Relaxed structures from a DFT study of interstitial S inside the layer in free-standing monolayer MoSSe (Janus 2H)

They can include metastable forms and reference structures, such as a clean host or a free molecule. Learned potentials proposed many of the starting structures, and made any amorphous part.

A slab (Mo36S37Se36, charge +2), relaxed in r2SCAN+rVV10:
109
Lattice="19.4219 0 0 -9.7109 16.8198 0 0 0 19" pbc="T T F"
Se 0 1.988 7.815
Se 4.867 4.677 7.85
Se 14.556 4.677 7.85
Se -3.236 7.476 7.84
Se 0 7.484 7.837
Se 3.237 7.475 7.84
Se 6.476 7.463 7.85
Se 12.947 7.463 7.85
Se -1.61 10.274 7.837
Se 1.611 10.274 7.837
Se -6.371 13.023 7.814
Se 6.371 13.022 7.813
Se 0 13.081 7.84
Se -1.608 15.893 7.85
Se 1.609 15.893 7.85
Se 3.251 1.89 7.878
Se 6.482 1.873 7.861
Se 9.711 1.874 7.85
Se 12.94 1.873 7.86
Se 16.172 1.89 7.878
Se -1.631 4.707 7.853
Se 1.632 4.707 7.853
Se 8.098 4.669 7.85
Se 11.325 4.669 7.85
Se 9.711 7.466 7.86
Se -4.832 10.25 7.852
Se 4.832 10.25 7.852
Se 8.082 10.256 7.878
Se 11.341 10.256 7.878
Se 9.711 13.003 7.943
Se -3.2 13.076 7.852
Se 3.2 13.076 7.852
Se -8.023 15.925 7.944
Se -4.83 15.887 7.878
Se 4.831 15.887 7.878
Se 8.025 15.925 7.943
Mo 9.711 0.007 9.545
Mo 8.1 2.807 9.548
Mo 11.323 2.807 9.548
Mo 0 5.634 9.541
Mo 3.251 5.623 9.543
Mo 6.481 5.603 9.546
Mo 9.711 5.599 9.548
Mo 12.942 5.603 9.545
Mo 16.172 5.624 9.543
Mo -1.616 8.411 9.534
Mo 1.616 8.411 9.534
Mo 4.848 8.39 9.543
Mo 14.575 8.39 9.543
Mo -3.213 11.199 9.54
Mo 0 11.21 9.534
Mo 3.214 11.199 9.54
Mo -1.597 14.019 9.543
Mo 1.597 14.019 9.542
Mo 3.313 0.043 9.596
Mo 6.499 0.002 9.556
Mo 12.924 0.002 9.556
Mo 16.11 0.043 9.595
Mo 0 0.329 9.622
Mo 4.87 2.824 9.556
Mo 14.553 2.824 9.556
Mo -1.615 2.86 9.565
Mo 1.616 2.86 9.565
Mo 8.082 8.387 9.556
Mo 11.341 8.387 9.556
Mo 9.711 11.127 9.595
Mo -6.423 11.187 9.564
Mo 6.424 11.187 9.564
Mo -7.807 13.852 9.621
Mo 7.807 13.852 9.62
Mo -4.808 13.985 9.564
Mo 4.808 13.985 9.564
S 9.71 14.95 9.729
S 3.26 1.923 11.091
S 6.491 1.878 11.075
S 9.711 1.873 11.073
S 12.932 1.878 11.075
S 16.163 1.923 11.091
S -1.631 4.729 11.074
S 1.632 4.729 11.074
S 4.867 4.689 11.075
S 8.097 4.67 11.073
S 11.326 4.67 11.073
S 14.556 4.688 11.075
S -3.23 7.479 11.068
S 0 7.491 11.065
S 3.231 7.479 11.068
S 6.466 7.458 11.075
S 9.711 7.457 11.075
S 12.957 7.458 11.075
S -4.812 10.239 11.074
S 4.813 10.239 11.074
S 8.057 10.232 11.091
S 11.365 10.232 11.091
S -1.604 10.271 11.065
S 1.605 10.271 11.065
S -3.181 13.065 11.073
S 0 13.074 11.068
S 3.181 13.064 11.073
S -4.796 15.877 11.091
S -1.599 15.886 11.075
S 1.599 15.886 11.075
S 4.797 15.877 11.091
S 0 2.068 11.187
S 9.711 12.933 11.168
S -6.302 12.982 11.186
S 6.302 12.982 11.186
S -7.961 15.961 11.169
S 7.962 15.96 11.168

A slab (Mo36S37Se36, charge +2), relaxed in r2SCAN+rVV10:
109
Lattice="19.4219 0 0 -9.7109 16.8198 0 0 0 19" pbc="T T F"
Se -7.821 15.73 7.557
Se 6.473 1.876 7.832
Se 9.721 1.879 7.823
Se 12.993 1.866 7.847
Se 14.592 4.636 7.847
Se 1.631 4.748 7.836
Se 4.867 4.659 7.844
Se 8.105 4.67 7.823
Se 11.345 4.664 7.826
Se -1.619 4.848 7.77
Se -3.258 7.516 7.815
Se 0.013 7.542 7.809
Se 3.258 7.488 7.815
Se 6.492 7.466 7.819
Se 9.72 7.467 7.823
Se 12.945 7.462 7.823
Se -4.861 10.278 7.814
Se -1.625 10.294 7.798
Se 1.612 10.283 7.796
Se 4.856 10.256 7.815
Se 8.11 10.277 7.844
Se 11.323 10.277 7.832
Se 3.186 13.038 7.809
Se 6.415 13.034 7.836
Se -3.22 13.073 7.797
Se -0.015 13.081 7.798
Se 4.703 15.799 7.77
Se -1.62 15.892 7.814
Se 1.574 15.884 7.815
Se 3.194 1.873 7.908
Se 0.034 2.029 7.892
Se -6.444 13.045 7.852
Se 9.686 13.119 7.909
Se 7.971 15.777 7.892
Se -4.808 15.879 7.852
Se 16.341 1.78 7.976
Mo 6.51 0.015 9.533
Mo 9.695 0.003 9.512
Mo 4.873 2.791 9.549
Mo 8.102 2.806 9.521
Mo 11.348 2.797 9.52
Mo 3.255 5.642 9.527
Mo 6.492 5.606 9.519
Mo 9.725 5.6 9.517
Mo 12.964 5.595 9.52
Mo -3.241 5.669 9.527
Mo 0.002 5.713 9.527
Mo -4.865 8.424 9.512
Mo -1.622 8.449 9.503
Mo 1.631 8.443 9.505
Mo 4.871 8.402 9.513
Mo 8.102 8.396 9.52
Mo 11.332 8.402 9.521
Mo -3.232 11.219 9.502
Mo -0.007 11.218 9.494
Mo 3.216 11.187 9.505
Mo 6.453 11.181 9.527
Mo 9.731 11.206 9.549
Mo 12.954 11.176 9.533
Mo -4.8 13.985 9.518
Mo -1.62 14.011 9.502
Mo 1.583 14.002 9.503
Mo 4.765 13.962 9.527
Mo 3.181 16.793 9.527
Mo 18.215 0.698 9.63
Mo 14.606 2.781 9.555
Mo 1.655 2.957 9.588
Mo -1.553 3.192 9.574
Mo 7.978 13.909 9.588
Mo -7.99 14.046 9.57
Mo 6.171 16.57 9.574
Mo -6.448 16.718 9.57
S -8.786 16.286 9.716
S 16.326 1.788 11.028
S 9.721 1.872 11.04
S 4.877 4.681 11.047
S 8.109 4.673 11.044
S 11.341 4.666 11.042
S -3.251 7.535 11.04
S 3.252 7.507 11.041
S 6.487 7.469 11.044
S 9.719 7.462 11.044
S 12.951 7.466 11.04
S 0.011 7.568 11.044
S -4.838 10.271 11.041
S -1.618 10.299 11.031
S 1.603 10.288 11.034
S 4.836 10.251 11.041
S 8.096 10.257 11.048
S 3.163 13.028 11.044
S -3.202 13.062 11.048
S -0.017 13.073 11.031
S -1.603 15.875 11.041
S 1.56 15.869 11.04
S 3.223 1.884 11.058
S 6.5 1.874 11.067
S 12.963 1.863 11.051
S 14.58 4.664 11.051
S 1.637 4.805 11.08
S -1.624 4.916 11.149
S 11.338 10.255 11.067
S -6.401 13.022 11.05
S 6.369 13.001 11.081
S 9.692 13.088 11.058
S 4.642 15.77 11.149
S -4.767 15.853 11.05
S 0 2.141 11.158
S 7.858 15.751 11.158
S -7.775 15.703 11.443

A slab (Mo36S37Se36, charge +2, net moment 2 μB), relaxed in r2SCAN+rVV10:
109
Lattice="19.4219 0 0 -9.7109 16.8198 0 0 0 19" pbc="T T F"
Se 9.712 1.866 7.732
Se 4.856 4.667 7.747
Se 8.092 4.67 7.732
Se 11.33 4.671 7.732
Se 14.568 4.668 7.747
Se -3.234 7.475 7.738
Se 0.001 7.47 7.739
Se 3.235 7.474 7.738
Se 6.476 7.475 7.747
Se 12.946 7.474 7.747
Se -1.621 10.277 7.739
Se 1.621 10.278 7.739
Se 0.001 13.077 7.738
Se -1.62 15.884 7.747
Se 1.621 15.884 7.747
Se 0.001 1.891 7.843
Se 3.225 1.863 7.834
Se 6.469 1.864 7.762
Se 12.953 1.863 7.762
Se 16.197 1.864 7.835
Se -1.622 4.67 7.783
Se 1.622 4.671 7.783
Se 9.712 7.479 7.762
Se -4.856 10.274 7.783
Se 4.858 10.273 7.783
Se 8.09 10.288 7.835
Se 11.333 10.289 7.834
Se -6.452 13.067 7.843
Se -3.234 13.083 7.783
Se 3.235 13.082 7.783
Se 6.453 13.068 7.843
Se -4.863 15.875 7.835
Se 4.865 15.874 7.834
Se 9.712 13.071 8.067
Se -8.084 15.888 8.067
Se 8.085 15.888 8.066
Mo 9.71 0 9.434
Mo 8.105 2.806 9.431
Mo 11.32 2.809 9.431
Mo -3.249 5.628 9.446
Mo 3.252 5.625 9.447
Mo 6.477 5.605 9.434
Mo 9.71 5.592 9.431
Mo 12.948 5.602 9.434
Mo -1.612 8.41 9.432
Mo 1.614 8.412 9.432
Mo 4.842 8.385 9.446
Mo 14.578 8.385 9.447
Mo -0.001 11.204 9.432
Mo -1.591 14.014 9.446
Mo 1.594 14.016 9.447
Mo 6.508 0 9.469
Mo 4.871 2.829 9.469
Mo 14.549 2.829 9.469
Mo -1.612 2.859 9.535
Mo 1.615 2.86 9.535
Mo -0.001 5.631 9.459
Mo 8.078 8.378 9.469
Mo 11.346 8.38 9.469
Mo -6.42 11.186 9.535
Mo -3.212 11.199 9.459
Mo 3.215 11.196 9.459
Mo 6.421 11.187 9.535
Mo -4.807 13.98 9.535
Mo 4.807 13.981 9.535
Mo 3.206 16.817 9.469
Mo 3.347 0.061 9.59
Mo 16.076 0.061 9.59
Mo 9.711 11.085 9.59
Mo 0 0.309 9.732
Mo -7.821 13.859 9.732
Mo 7.823 13.858 9.732
S 9.711 14.948 10.255
S 6.51 1.888 10.975
S 9.712 1.87 10.957
S 12.913 1.886 10.975
S 3.292 1.968 11.049
S 16.131 1.969 11.049
S 4.874 4.698 10.977
S 8.095 4.668 10.957
S 11.327 4.669 10.957
S 14.55 4.698 10.977
S -1.639 4.757 11.003
S 1.64 4.758 11.003
S 6.459 7.444 10.977
S 9.712 7.432 10.976
S 12.964 7.444 10.977
S -3.223 7.482 10.97
S 0.001 7.497 10.97
S 3.224 7.481 10.97
S -4.789 10.215 11.003
S 4.791 10.214 11.003
S 8.031 10.178 11.049
S 11.391 10.179 11.049
S -1.597 10.264 10.97
S 1.598 10.265 10.97
S -3.15 13.054 11.003
S 0.001 13.064 10.97
S 3.151 13.054 11.003
S -4.739 15.879 11.049
S -1.585 15.884 10.976
S 1.586 15.885 10.977
S 4.741 15.879 11.049
S 0.001 2.126 11.198
S -6.249 12.95 11.198
S 6.25 12.95 11.198
S 9.712 12.748 11.268
S -7.804 16.05 11.268
S 7.805 16.049 11.268

A slab (Mo36S37Se36), relaxed in r2SCAN+rVV10:
109
Lattice="19.4219 0 0 -9.7109 16.8198 0 0 0 19" pbc="T T F"
Se 6.458 1.859 7.728
Se 9.712 1.863 7.686
Se 12.966 1.859 7.727
Se 4.842 4.675 7.721
Se 8.088 4.675 7.686
Se 11.335 4.675 7.686
Se 14.581 4.675 7.721
Se -3.229 7.48 7.734
Se 0.001 7.467 7.745
Se 3.231 7.48 7.734
Se 6.465 7.486 7.721
Se 9.712 7.495 7.728
Se 12.959 7.486 7.721
Se -1.625 10.283 7.745
Se 1.627 10.283 7.745
Se 0.001 13.074 7.734
Se -1.622 15.871 7.721
Se 1.623 15.871 7.721
Se 3.208 1.86 7.84
Se 16.215 1.86 7.839
Se -1.607 4.645 7.798
Se 1.609 4.645 7.799
Se -4.873 10.302 7.799
Se 4.874 10.302 7.799
Se 8.086 10.308 7.84
Se 11.338 10.308 7.84
Se -3.265 13.086 7.799
Se 3.267 13.086 7.799
Se -4.876 15.864 7.84
Se 4.878 15.864 7.839
Se 0.001 1.818 7.937
Se -6.517 13.107 7.937
Se 6.519 13.107 7.937
Se 9.712 13.119 8.2
Se -8.124 15.866 8.2
Se 8.126 15.866 8.2
Mo 6.521 -0.001 9.443
Mo 9.712 0.002 9.395
Mo 12.903 -0.001 9.443
Mo 4.878 2.843 9.443
Mo 8.102 2.808 9.382
Mo 11.322 2.808 9.381
Mo 14.545 2.843 9.442
Mo -3.246 5.626 9.436
Mo 3.247 5.626 9.437
Mo 6.477 5.605 9.396
Mo 9.712 5.597 9.382
Mo 12.947 5.605 9.395
Mo -4.842 8.392 9.437
Mo -1.613 8.412 9.431
Mo 1.615 8.412 9.431
Mo 4.844 8.392 9.437
Mo 8.07 8.371 9.443
Mo 11.354 8.37 9.443
Mo 0.001 11.208 9.431
Mo -1.596 14.015 9.437
Mo 1.598 14.015 9.437
Mo 0.001 5.633 9.468
Mo -3.214 11.2 9.469
Mo 3.215 11.2 9.469
Mo 3.387 0.086 9.609
Mo 16.037 0.086 9.608
Mo -1.618 2.854 9.57
Mo 1.62 2.854 9.57
Mo 9.712 11.041 9.609
Mo -6.429 11.187 9.57
Mo 6.431 11.187 9.571
Mo -4.81 13.991 9.571
Mo 4.812 13.991 9.57
Mo 0.001 0.275 9.883
Mo -7.853 13.879 9.884
Mo 7.855 13.879 9.883
S 9.712 14.951 10.747
S 6.522 1.896 10.937
S 9.712 1.88 10.905
S 12.901 1.896 10.936
S 4.886 4.709 10.949
S 8.103 4.666 10.905
S 11.32 4.666 10.905
S 14.537 4.709 10.949
S 6.458 7.431 10.949
S 9.712 7.421 10.937
S 12.966 7.43 10.949
S -1.57 15.893 10.949
S 1.572 15.893 10.949
S -1.644 4.767 11.011
S 1.645 4.768 11.012
S -3.229 7.48 10.96
S 0.001 7.504 10.97
S 3.23 7.48 10.96
S -4.785 10.208 11.012
S 4.786 10.208 11.012
S -1.593 10.264 10.97
S 1.594 10.264 10.97
S -3.14 13.056 11.012
S 0.001 13.073 10.96
S 3.142 13.057 11.012
S 3.334 1.996 11.056
S 16.089 1.996 11.055
S 8.031 10.131 11.056
S 11.392 10.131 11.056
S -4.696 15.905 11.056
S 4.698 15.905 11.055
S 0.001 2.151 11.259
S 9.712 12.626 11.314
S -6.228 12.94 11.26
S 6.23 12.941 11.26
S -7.697 16.113 11.314
S 7.698 16.113 11.313

A slab (Mo36S37Se36), relaxed in r2SCAN+rVV10:
109
Lattice="19.4219 0 0 -9.7109 16.8198 0 0 0 19" pbc="T T F"
Se 3.237 1.884 7.333
Se 6.473 1.859 7.32
Se 9.716 1.857 7.314
Se 12.959 1.859 7.32
Se 16.196 1.884 7.333
Se -1.611 4.706 7.322
Se 1.621 4.705 7.322
Se 4.852 4.691 7.309
Se 8.094 4.673 7.304
Se 11.339 4.673 7.304
Se 14.58 4.691 7.309
Se 0.005 7.522 7.346
Se 3.247 7.522 7.349
Se 6.469 7.498 7.347
Se 12.964 7.498 7.348
Se 0.005 1.88 7.362
Se -3.237 7.523 7.35
Se 9.716 7.49 7.351
Se -4.897 10.335 7.443
Se -1.629 10.319 7.385
Se 1.639 10.319 7.385
Se 4.907 10.335 7.442
Se -3.264 13.097 7.419
Se 0.005 13.097 7.385
Se 3.274 13.097 7.418
Se -4.865 15.866 7.398
Se -1.621 15.877 7.358
Se 1.631 15.877 7.358
Se 4.875 15.866 7.397
Se 8.13 10.317 7.523
Se 11.303 10.317 7.523
Se -6.534 13.112 7.532
Se 6.545 13.112 7.531
Se -8.099 15.881 7.46
Se 8.11 15.881 7.46
Se 9.716 13.045 7.817
Mo 6.483 0.017 9.046
Mo 9.716 0.01 9.031
Mo 12.949 0.017 9.046
Mo 4.865 2.83 9.006
Mo 8.097 2.806 8.998
Mo 11.336 2.806 8.998
Mo 14.568 2.83 9.006
Mo -1.618 2.851 9.025
Mo 1.629 2.851 9.025
Mo -3.231 5.631 9.014
Mo 0.005 5.639 9.018
Mo 3.242 5.631 9.013
Mo 6.471 5.6 9.005
Mo 9.716 5.587 9.004
Mo 12.961 5.6 9.005
Mo 1.624 8.432 9.05
Mo 0.006 0.079 9.119
Mo 3.261 0.07 9.074
Mo 16.171 0.069 9.073
Mo 8.073 8.348 9.077
Mo 11.36 8.348 9.078
Mo -4.847 8.414 9.068
Mo -1.613 8.432 9.05
Mo 4.858 8.414 9.067
Mo -3.23 11.23 9.106
Mo 0.005 11.231 9.075
Mo 3.241 11.23 9.105
Mo -4.847 14.035 9.143
Mo -1.613 14.032 9.077
Mo 1.624 14.032 9.077
Mo 4.858 14.035 9.142
Mo -6.474 11.217 9.207
Mo 6.484 11.216 9.206
Mo -8.041 14.159 9.295
Mo 8.052 14.159 9.294
Mo 9.716 11.042 9.369
S 6.485 1.903 10.537
S 9.716 1.889 10.529
S 12.948 1.903 10.537
S -1.615 4.715 10.543
S 1.626 4.715 10.543
S 4.859 4.685 10.532
S 8.095 4.66 10.522
S 11.338 4.659 10.522
S 14.574 4.685 10.532
S 0.005 1.978 10.58
S 3.262 1.956 10.559
S 16.17 1.956 10.559
S 6.448 7.411 10.576
S 9.716 7.395 10.574
S 12.984 7.411 10.577
S -3.221 7.473 10.568
S 0.006 7.488 10.562
S 3.232 7.473 10.567
S -4.81 10.253 10.648
S -1.6 10.281 10.601
S 1.611 10.281 10.6
S 4.82 10.253 10.647
S -3.203 13.101 10.633
S 0.006 13.101 10.599
S 3.214 13.101 10.632
S -4.826 15.949 10.607
S -1.605 15.919 10.574
S 1.616 15.919 10.573
S 4.837 15.949 10.607
S 7.991 10.075 10.703
S 11.441 10.075 10.703
S -6.428 13.11 10.729
S 6.438 13.11 10.728
S -8.017 16.111 10.679
S 8.028 16.11 10.678
S 9.716 13.917 11.119
S 9.716 12.014 11.696

A slab (Mo36S37Se36, net moment 2 μB), relaxed in r2SCAN+rVV10:
109
Lattice="19.4219 0 0 -9.7109 16.8198 0 0 0 19" pbc="T T F"
Se -7.774 15.702 7.536
Se 9.724 1.881 7.838
Se 8.101 4.671 7.843
Se 11.348 4.662 7.845
Se -1.612 4.843 7.793
Se 1.633 4.763 7.83
Se -3.254 7.512 7.822
Se 0.011 7.546 7.813
Se 3.254 7.495 7.822
Se 6.489 7.467 7.837
Se 9.717 7.47 7.843
Se 12.945 7.459 7.838
Se -4.859 10.271 7.817
Se -1.624 10.292 7.797
Se 1.609 10.285 7.797
Se 4.848 10.255 7.822
Se 3.182 13.038 7.813
Se 6.403 13.025 7.83
Se -3.209 13.067 7.796
Se -0.013 13.081 7.797
Se 4.712 15.796 7.793
Se -1.614 15.894 7.817
Se 1.579 15.884 7.822
Se 3.192 1.845 7.931
Se 6.464 1.881 7.851
Se 13.003 1.862 7.866
Se 0.05 2.015 7.934
Se 14.6 4.629 7.866
Se 4.856 4.66 7.86
Se 8.104 10.285 7.86
Se 11.315 10.282 7.851
Se -6.431 13.036 7.853
Se 9.71 13.134 7.931
Se 7.991 15.77 7.934
Se -4.794 15.872 7.854
Se 16.353 1.773 8.005
Mo 6.521 0.004 9.539
Mo 9.7 -0.001 9.519
Mo 8.104 2.804 9.534
Mo 11.352 2.794 9.535
Mo 6.484 5.606 9.535
Mo 9.724 5.6 9.533
Mo 12.968 5.592 9.535
Mo -3.235 5.675 9.539
Mo 0.005 5.734 9.538
Mo 3.247 5.662 9.538
Mo -4.86 8.421 9.519
Mo 4.859 8.408 9.521
Mo 8.099 8.403 9.535
Mo 11.335 8.401 9.534
Mo -1.62 8.455 9.506
Mo 1.626 8.451 9.508
Mo -3.226 11.213 9.501
Mo -0.009 11.219 9.493
Mo 3.205 11.187 9.508
Mo 6.432 11.178 9.538
Mo 12.969 11.172 9.539
Mo 4.749 13.95 9.538
Mo -4.78 13.974 9.517
Mo -1.612 14.008 9.501
Mo 1.579 13.997 9.506
Mo 3.18 16.785 9.539
Mo 4.866 2.798 9.564
Mo 14.616 2.775 9.574
Mo 1.658 3.019 9.607
Mo -1.544 3.183 9.597
Mo 9.721 11.207 9.564
Mo 7.926 13.875 9.607
Mo -7.951 14.041 9.577
Mo 6.183 16.566 9.597
Mo -6.424 16.686 9.577
Mo 18.236 0.686 9.664
S -8.78 16.283 9.771
S 16.327 1.787 11.047
S 9.723 1.866 11.05
S -3.244 7.54 11.048
S 3.243 7.523 11.05
S 12.957 7.467 11.05
S -4.828 10.268 11.047
S -1.616 10.302 11.032
S 1.595 10.293 11.037
S 4.818 10.251 11.05
S -3.188 13.054 11.048
S -0.018 13.07 11.032
S -1.595 15.869 11.047
S 1.56 15.86 11.048
S 3.22 1.844 11.052
S 6.493 1.871 11.071
S 12.967 1.854 11.064
S 4.861 4.687 11.058
S 8.105 4.672 11.056
S 11.344 4.664 11.054
S 14.589 4.664 11.064
S 1.637 4.846 11.115
S 6.478 7.474 11.053
S 9.718 7.466 11.056
S 0.008 7.583 11.05
S 8.083 10.267 11.058
S 11.338 10.262 11.071
S -6.373 13.011 11.055
S 3.149 13.022 11.05
S 6.334 12.981 11.115
S 9.724 13.11 11.051
S -4.742 15.834 11.055
S 0.015 2.15 11.171
S -1.614 4.927 11.155
S 7.858 15.733 11.171
S 4.638 15.755 11.155
S -7.726 15.675 11.464

A slab (Mo36S37Se36, charge +1, net moment 1 μB), relaxed in r2SCAN+rVV10:
109
Lattice="19.4219 0 0 -9.7109 16.8198 0 0 0 19" pbc="T T F"
Se 9.712 1.87 7.733
Se 4.856 4.672 7.748
Se 8.094 4.672 7.733
Se 11.329 4.672 7.733
Se 14.567 4.671 7.748
Se -3.236 7.476 7.74
Se 0.001 7.474 7.741
Se 3.237 7.476 7.74
Se 6.475 7.476 7.748
Se 12.948 7.475 7.748
Se -1.619 10.279 7.741
Se 1.621 10.28 7.741
Se 0.001 13.081 7.74
Se -1.618 15.886 7.748
Se 1.62 15.886 7.748
Se 0.001 1.896 7.845
Se 3.228 1.867 7.835
Se 6.468 1.865 7.761
Se 12.955 1.865 7.762
Se 16.195 1.866 7.836
Se -1.62 4.672 7.784
Se 1.621 4.672 7.784
Se 9.712 7.483 7.762
Se -4.856 10.277 7.784
Se 4.858 10.277 7.784
Se 8.09 10.288 7.836
Se 11.333 10.288 7.836
Se -6.45 13.068 7.845
Se -3.235 13.084 7.784
Se 3.237 13.084 7.784
Se 6.452 13.069 7.846
Se -4.861 15.878 7.835
Se 4.863 15.878 7.836
Se 9.712 13.073 8.064
Se -8.084 15.889 8.064
Se 8.086 15.889 8.064
Mo 9.712 0.005 9.433
Mo 8.101 2.808 9.43
Mo 11.323 2.808 9.43
Mo -3.247 5.626 9.447
Mo 3.249 5.626 9.447
Mo 6.479 5.604 9.433
Mo 9.712 5.598 9.43
Mo 12.944 5.604 9.433
Mo -4.844 8.39 9.447
Mo -1.614 8.412 9.432
Mo 1.615 8.412 9.432
Mo 4.845 8.391 9.447
Mo 0.001 11.209 9.432
Mo -1.595 14.016 9.447
Mo 1.597 14.016 9.447
Mo 6.51 0 9.468
Mo 12.914 0 9.468
Mo 4.874 2.834 9.468
Mo 14.549 2.833 9.468
Mo -1.616 2.861 9.535
Mo 1.617 2.861 9.535
Mo 0.001 5.635 9.459
Mo 8.076 8.379 9.469
Mo 11.347 8.379 9.469
Mo -6.422 11.186 9.536
Mo -3.211 11.199 9.459
Mo 3.213 11.199 9.459
Mo 6.424 11.186 9.536
Mo -4.805 13.986 9.535
Mo 4.807 13.986 9.536
Mo 3.343 0.061 9.588
Mo 16.081 0.06 9.589
Mo 9.712 11.092 9.589
Mo 0.001 0.309 9.73
Mo -7.823 13.861 9.73
Mo 7.825 13.862 9.731
S 9.713 14.951 10.253
S 6.508 1.888 10.973
S 9.712 1.876 10.953
S 12.915 1.888 10.974
S 3.295 1.969 11.046
S 16.128 1.968 11.046
S 4.874 4.703 10.974
S 8.099 4.669 10.953
S 11.324 4.669 10.954
S 14.549 4.703 10.974
S -1.637 4.758 11.002
S 1.638 4.758 11.002
S 6.457 7.444 10.975
S 9.712 7.437 10.974
S 12.966 7.444 10.975
S -3.225 7.482 10.968
S 0.001 7.501 10.968
S 3.227 7.482 10.968
S -4.79 10.219 11.002
S 4.791 10.22 11.002
S 8.035 10.179 11.047
S 11.388 10.179 11.047
S -1.595 10.266 10.968
S 1.597 10.266 10.968
S -3.152 13.056 11.002
S 0.001 13.069 10.968
S 3.154 13.056 11.002
S -4.739 15.885 11.046
S -1.582 15.886 10.974
S 1.583 15.886 10.974
S 4.741 15.885 11.047
S 0.001 2.128 11.194
S -6.248 12.952 11.194
S 6.25 12.952 11.195
S 9.711 12.752 11.267
S -7.804 16.051 11.267
S 7.807 16.051 11.267

A slab (Mo36S37Se36, charge +1, net moment 1 μB), relaxed in r2SCAN+rVV10:
109
Lattice="19.4219 0 0 -9.7109 16.8198 0 0 0 19" pbc="T T F"
Se 9.705 1.861 7.645
Se 8.083 4.672 7.645
Se 11.33 4.674 7.639
Se 6.45 1.856 7.694
Se 12.96 1.861 7.68
Se 4.838 4.671 7.689
Se 14.578 4.675 7.676
Se -3.228 7.481 7.692
Se 0.005 7.468 7.711
Se 3.234 7.479 7.703
Se 6.463 7.485 7.683
Se 9.71 7.492 7.681
Se 12.956 7.486 7.676
Se -1.622 10.286 7.71
Se 1.633 10.287 7.714
Se 0.003 13.077 7.702
Se -1.627 15.871 7.688
Se 1.622 15.871 7.682
Se 3.2 1.852 7.816
Se 16.213 1.863 7.793
Se -1.609 4.649 7.758
Se 1.607 4.641 7.77
Se -4.871 10.3 7.759
Se 4.883 10.309 7.764
Se 8.089 10.309 7.794
Se 11.338 10.308 7.794
Se -3.268 13.087 7.769
Se 3.277 13.09 7.763
Se -4.887 15.861 7.815
Se 4.878 15.868 7.793
Se -0.005 1.823 7.905
Se -6.517 13.102 7.907
Se 6.542 13.122 7.919
Se 9.721 13.13 8.143
Se 8.136 15.871 8.139
Se -8.148 15.854 8.202
Mo 8.098 2.807 9.344
Mo 11.318 2.808 9.337
Mo 9.709 5.595 9.338
Mo 12.942 5.604 9.35
Mo 9.71 0.003 9.358
Mo 12.905 0.004 9.4
Mo 4.874 2.839 9.414
Mo 14.54 2.84 9.399
Mo -0.003 5.631 9.434
Mo 3.247 5.623 9.407
Mo 6.476 5.604 9.359
Mo 16.172 5.626 9.394
Mo -1.614 8.412 9.395
Mo 1.619 8.414 9.399
Mo 4.851 8.398 9.403
Mo 8.074 8.371 9.401
Mo 11.348 8.37 9.4
Mo 14.576 8.389 9.395
Mo -3.216 11.198 9.434
Mo 0.004 11.211 9.399
Mo 3.227 11.207 9.435
Mo -1.598 14.017 9.406
Mo 1.606 14.019 9.402
Mo -3.196 16.818 9.414
Mo 1.61 2.843 9.542
Mo -1.63 2.854 9.531
Mo -6.435 11.18 9.532
Mo 6.453 11.195 9.529
Mo -4.823 13.988 9.542
Mo 4.828 14.008 9.529
Mo 3.371 0.075 9.584
Mo 16.043 0.084 9.562
Mo 9.712 11.05 9.564
Mo 7.94 13.931 9.838
Mo -0.042 0.265 9.861
Mo -7.878 13.852 9.864
S 6.523 1.897 10.906
S 9.711 1.882 10.866
S 12.896 1.899 10.894
S 4.889 4.709 10.918
S 8.104 4.666 10.867
S 11.317 4.666 10.862
S 14.531 4.707 10.905
S 6.464 7.432 10.912
S 9.711 7.417 10.894
S 12.96 7.428 10.905
S -3.233 7.478 10.92
S 0 7.505 10.935
S 3.236 7.483 10.927
S -1.592 10.264 10.935
S 1.603 10.269 10.936
S 0.006 13.077 10.926
S -1.569 15.896 10.917
S 1.576 15.899 10.911
S 3.328 1.997 11.029
S 16.079 1.994 11.016
S -1.654 4.77 10.972
S 1.639 4.763 10.98
S 8.04 10.13 11.017
S 11.384 10.126 11.017
S -4.788 10.201 10.973
S 4.805 10.222 10.976
S -3.145 13.054 10.979
S 3.162 13.067 10.975
S 9.867 15.041 10.975
S -4.695 15.899 11.029
S 4.7 15.915 11.016
S -0.027 2.145 11.221
S -6.243 12.92 11.224
S 6.289 12.976 11.189
S 9.691 12.638 11.261
S 7.696 16.092 11.26
S -7.642 16.123 11.361
